Relaxed structures: InSb2O4Br

In InSb2O4Br, one Br atom in 4 was replaced by Cl, Se or I. All runs used one cell of 32 atoms, in which the atoms and the lattice relaxed.

InSb2O4Br (P4/mmm), relaxed in PBEsol:
{"group": "P4/mmm", "cell": {"a": 3.735, "c": 8.89}, "sites": [["Br", "1b", 0, 0, 0.5], ["In", "1a", 0, 0, 0], ["O", "4i", 0, 0.5, 0.1503], ["Sb", "2h", 0.5, 0.5, 0.2709]]}

InSb2O4Br (P4/mmm), relaxed in r2SCAN+D3(BJ)-ATM:
{"group": "P4/mmm", "cell": {"a": 3.729, "c": 9.0}, "sites": [["Br", "1b", 0, 0, 0.5], ["In", "1a", 0, 0, 0], ["O", "4i", 0, 0.5, 0.1482], ["Sb", "2h", 0.5, 0.5, 0.2665]]}

Cl substituting for Br in InSb2O4Br (P4/mmm), 1 in 4, relaxed in r2SCAN:
{"group": "I4/mmm", "cell": {"a": 7.466, "c": 18.002}, "sites": [["Br", "2b", 0, 0, 0.5], ["Br", "4c", 0, 0.5, 0], ["Cl", "2a", 0, 0, 0], ["In", "4d", 0, 0.5, 0.25], ["In", "4e", 0, 0, 0.2507], ["O", "16n", 0, 0.2497, 0.1762], ["O", "16n", 0, 0.2502, 0.3249], ["Sb", "16m", 0.2492, 0.2492, 0.1165]]}

Cl substituting for Br in InSb2O4Br (P4/mmm), 1 in 4, relaxed in PBEsol:
{"group": "I4/mmm", "cell": {"a": 7.463, "c": 17.636}, "sites": [["Br", "2b", 0, 0, 0.5], ["Br", "4c", 0, 0.5, 0], ["Cl", "2a", 0, 0, 0], ["In", "4d", 0, 0.5, 0.25], ["In", "4e", 0, 0, 0.2507], ["O", "16n", 0, 0.2497, 0.1747], ["O", "16n", 0, 0.2502, 0.3263], ["Sb", "16m", 0.2492, 0.2492, 0.1133]]}

Cl substituting for Br in InSb2O4Br (P4/mmm), 1 in 4, relaxed in r2SCAN+D3(BJ)-ATM:
{"group": "I4/mmm", "cell": {"a": 7.45, "c": 17.851}, "sites": [["Br", "2b", 0, 0, 0.5], ["Br", "4c", 0, 0.5, 0], ["Cl", "2a", 0, 0, 0], ["In", "4d", 0, 0.5, 0.25], ["In", "4e", 0, 0, 0.2508], ["O", "16n", 0, 0.2497, 0.1758], ["O", "16n", 0, 0.2502, 0.3253], ["Sb", "16m", 0.2492, 0.2492, 0.1155]]}

Se substituting for Br in InSb2O4Br (P4/mmm), 1 in 4, spin-polarized, relaxed in r2SCAN:
{"group": "I4/mmm", "cell": {"a": 7.463, "c": 17.833}, "sites": [["Br", "2b", 0, 0, 0.5], ["Br", "4c", 0, 0.5, 0], ["In", "4d", 0, 0.5, 0.25], ["In", "4e", 0, 0, 0.2529], ["O", "16n", 0, 0.2493, 0.176], ["O", "16n", 0, 0.2512, 0.326], ["Sb", "16m", 0.2463, 0.2463, 0.1152], ["Se", "2a", 0, 0, 0]]}

Se substituting for Br in InSb2O4Br (P4/mmm), 1 in 4, spin-polarized, relaxed in PBEsol:
{"group": "I4/mmm", "cell": {"a": 7.454, "c": 17.511}, "sites": [["Br", "2b", 0, 0, 0.5], ["Br", "4c", 0, 0.5, 0], ["In", "4d", 0, 0.5, 0.25], ["In", "4e", 0, 0, 0.2533], ["O", "16n", 0, 0.2493, 0.175], ["O", "16n", 0, 0.2512, 0.3276], ["Sb", "16m", 0.246, 0.246, 0.1122], ["Se", "2a", 0, 0, 0]]}

Se substituting for Br in InSb2O4Br (P4/mmm), 1 in 4, spin-polarized, relaxed in r2SCAN+D3(BJ)-ATM:
{"group": "I4/mmm", "cell": {"a": 7.445, "c": 17.689}, "sites": [["Br", "2b", 0, 0, 0.5], ["Br", "4c", 0, 0.5, 0], ["In", "4d", 0, 0.5, 0.25], ["In", "4e", 0, 0, 0.253], ["O", "16n", 0, 0.2493, 0.1756], ["O", "16n", 0, 0.2512, 0.3264], ["Sb", "16m", 0.2463, 0.2463, 0.1142], ["Se", "2a", 0, 0, 0]]}

I substituting for Br in InSb2O4Br (P4/mmm), 1 in 4, relaxed in r2SCAN:
{"group": "I4/mmm", "cell": {"a": 7.485, "c": 18.431}, "sites": [["Br", "2b", 0, 0, 0.5], ["Br", "4c", 0, 0.5, 0], ["I", "2a", 0, 0, 0], ["In", "4d", 0, 0.5, 0.25], ["In", "4e", 0, 0, 0.2489], ["O", "16n", 0, 0.2499, 0.3216], ["O", "16n", 0, 0.2504, 0.1766], ["Sb", "16m", 0.2489, 0.2489, 0.3802]]}

I substituting for Br in InSb2O4Br (P4/mmm), 1 in 4, relaxed in PBEsol:
{"group": "I4/mmm", "cell": {"a": 7.483, "c": 18.049}, "sites": [["Br", "2b", 0, 0, 0.5], ["Br", "4c", 0, 0.5, 0], ["I", "2a", 0, 0, 0], ["In", "4d", 0, 0.5, 0.25], ["In", "4e", 0, 0, 0.2489], ["O", "16n", 0, 0.2497, 0.3231], ["O", "16n", 0, 0.2505, 0.1751], ["Sb", "16m", 0.2488, 0.2488, 0.3833]]}

I substituting for Br in InSb2O4Br (P4/mmm), 1 in 4, relaxed in r2SCAN+D3(BJ)-ATM:
{"group": "I4/mmm", "cell": {"a": 7.469, "c": 18.276}, "sites": [["Br", "2b", 0, 0, 0.5], ["Br", "4c", 0, 0.5, 0], ["I", "2a", 0, 0, 0], ["In", "4d", 0, 0.5, 0.25], ["In", "4e", 0, 0, 0.2489], ["O", "16n", 0, 0.2498, 0.322], ["O", "16n", 0, 0.2504, 0.1761], ["Sb", "16m", 0.2488, 0.2488, 0.3811]]}
